Relaxed surfaces of Ta3P (I-42m)

Miller indices refer to the conventional cell with roughly a = 10.1 Å, c = 5.0 Å. A slab's termination, or an adsorbate's site, needn't be the most stable one. Unless it was free, the lattice is the bulk crystal's, which may come from another functional.

A (110) slab with N added as an adsorbate (1 N, 4 P and 12 Ta atoms), relaxed in RPBE with the first 10 atoms held:
17
Lattice="5.0226 0 0 2.5113 7.3001 0 0 0 20.7546" pbc="T T F"
Ta 3.827 0 6.41
Ta 5.026 2.633 6.71
Ta 2.514 4.667 6.71
P 2.489 2.097 6.796
P 5 5.203 6.796
Ta 1.226 0 7.697
Ta 3.834 1.361 9.127
Ta 1.325 2.927 9.127
Ta 3.837 4.373 9.127
Ta 6.345 5.94 9.127
Ta 3.7 7.176 10.614
P 5.108 5.068 11.238
Ta 4.891 2.541 11.531
P 2.361 1.945 11.647
Ta 2.522 4.475 11.615
Ta 6.317 7.164 11.93
N 2.846 6.197 12.553

A (110) slab with N added as an adsorbate (1 N, 4 P and 12 Ta atoms), relaxed in RPBE with the first 10 atoms held:
17
Lattice="5.0226 0 0 2.5113 7.3001 0 0 0 20.7546" pbc="T T F"
Ta 3.827 0 6.41
Ta 5.026 2.633 6.71
Ta 2.514 4.667 6.71
P 2.489 2.097 6.796
P 5 5.203 6.796
Ta 1.226 0 7.697
Ta 3.834 1.361 9.127
Ta 1.325 2.927 9.127
Ta 3.837 4.373 9.127
Ta 6.345 5.94 9.127
Ta 3.706 7.273 10.537
P 2.445 2.118 11.256
Ta 2.49 4.688 11.53
P 4.99 5.222 11.465
Ta 4.985 2.64 11.793
Ta 3.837 0.052 12.015
N 4.594 1.399 13.191

A (110) slab (4 P and 12 Ta atoms), relaxed in RPBE with the first 10 atoms held:
16
Lattice="5.0226 0 0 2.5113 7.3001 0 0 0 20.7546" pbc="T T F"
Ta 3.827 0 6.41
Ta 5.026 2.633 6.71
Ta 2.514 4.667 6.71
P 2.489 2.097 6.796
P 5 5.203 6.796
Ta 1.226 0 7.697
Ta 3.834 1.361 9.127
Ta 1.325 2.927 9.127
Ta 3.837 4.373 9.127
Ta 6.345 5.94 9.127
Ta 1.226 0 10.559
P 2.489 2.099 11.455
Ta 5.025 2.635 11.543
Ta 2.512 4.668 11.547
P 5 5.203 11.458
Ta 3.827 0 11.846
